Relaxed point defects in Nb4AlC3 (P63/mmc)

Each is one defect in a periodic cell, named by the atoms that it adds and removes. Nearby atoms may have rearranged, and its site needn't be the most stable one. Unless it was free, the lattice is the bulk crystal's, which may come from another functional.

One interstitial He atom (Al14C42HeNb56), relaxed in r2SCAN with the lattice free:
113
Lattice="7.8633 -2.7239 0.0001 1.5726 -8.172 0.0001 -0.0002 0.0001 -24.3298" pbc="T T T"
Nb 7.864 -6.363 -23.051
Nb 6.287 -9.088 -23.04
Nb 1.577 -6.367 -23.034
Nb 4.713 -6.365 -23.033
Nb 3.149 -3.642 -23.041
Nb 6.292 -3.635 -23.04
Nb 1.574 -0.909 -23.033
C 6.281 -7.266 -21.76
C 1.574 -4.558 -21.76
C 7.873 -4.541 -21.76
C 7.861 -9.997 -21.746
C 3.146 -7.271 -21.712
C 4.718 -4.544 -21.746
C 3.149 -1.824 -21.746
Nb 4.733 -8.188 -20.563
Nb 7.846 -8.167 -20.583
Nb 3.147 -5.437 -20.563
Nb 6.31 -5.445 -20.583
Nb 1.572 -2.752 -20.584
Nb 7.848 -2.739 -20.563
Nb 4.718 -2.731 -20.548
Al 6.24 -9.064 -18.277
He 3.15 -7.276 -18.278
Al 7.865 -6.363 -18.277
Al 1.307 -6.224 -18.277
Al 4.975 -6.204 -18.277
Al 3.153 -3.695 -18.277
Al 6.336 -3.606 -18.277
Al 1.585 -1.217 -18.277
Nb 4.734 -8.188 -15.991
Nb 7.847 -8.168 -15.97
Nb 3.147 -5.438 -15.991
Nb 6.311 -5.445 -15.971
Nb 1.573 -2.752 -15.97
Nb 4.719 -2.731 -16.006
Nb 7.849 -2.739 -15.991
C 7.862 -9.997 -14.808
C 3.146 -7.271 -14.843
C 6.282 -7.266 -14.794
C 1.575 -4.558 -14.794
C 4.719 -4.544 -14.808
C 7.874 -4.541 -14.794
C 3.149 -1.824 -14.808
Nb 6.288 -9.088 -13.514
Nb 1.578 -6.367 -13.52
Nb 4.714 -6.365 -13.52
Nb 7.865 -6.363 -13.504
Nb 3.15 -3.642 -13.514
Nb 6.293 -3.635 -13.514
Nb 1.575 -0.91 -13.52
C 4.72 -8.178 -12.176
C 7.865 -8.18 -12.175
C 3.145 -5.455 -12.176
C 6.291 -5.455 -12.175
C 1.575 -2.73 -12.175
C 4.719 -2.731 -12.175
C 0.002 -0.008 -12.176
Nb 7.865 -9.995 -10.839
Nb 3.147 -7.271 -10.84
Nb 6.292 -7.271 -10.838
Nb 1.574 -4.547 -10.838
Nb 4.719 -4.547 -10.839
Nb 7.865 -4.547 -10.838
Nb 3.147 -1.823 -10.839
C 6.292 -9.087 -9.549
C 1.574 -6.363 -9.549
C 4.719 -6.363 -9.549
C 7.865 -6.363 -9.548
C 3.146 -3.639 -9.549
C 6.292 -3.639 -9.549
C 1.574 -0.915 -9.549
Nb 4.719 -8.179 -8.367
Nb 7.864 -8.179 -8.366
Nb 3.146 -5.455 -8.367
Nb 6.292 -5.455 -8.367
Nb 1.574 -2.731 -8.367
Nb 4.719 -2.731 -8.366
Nb 0.001 -0.007 -8.367
Al 7.864 -9.996 -6.112
Al 3.146 -7.271 -6.112
Al 6.292 -7.271 -6.112
Al 1.574 -4.547 -6.112
Al 4.719 -4.547 -6.112
Al 7.864 -4.547 -6.112
Al 3.147 -1.823 -6.112
Nb 4.719 -8.179 -3.857
Nb 7.864 -8.179 -3.858
Nb 3.146 -5.455 -3.857
Nb 6.292 -5.455 -3.858
Nb 1.574 -2.731 -3.858
Nb 4.719 -2.731 -3.858
Nb 0.001 -0.007 -3.857
C 6.291 -9.087 -2.675
C 1.573 -6.363 -2.675
C 4.719 -6.363 -2.675
C 7.864 -6.363 -2.676
C 3.146 -3.639 -2.675
C 6.291 -3.639 -2.675
C 1.573 -0.915 -2.675
Nb 7.864 -9.995 -1.385
Nb 3.146 -7.271 -1.384
Nb 6.291 -7.271 -1.386
Nb 1.573 -4.547 -1.386
Nb 4.719 -4.547 -1.385
Nb 7.864 -4.547 -1.386
Nb 3.146 -1.823 -1.385
C 4.719 -8.178 -0.048
C 7.864 -8.18 -0.049
C 3.145 -5.455 -0.048
C 6.29 -5.455 -0.049
C 1.574 -2.73 -0.049
C 4.719 -2.731 -0.049
C 0.001 -0.008 -0.048
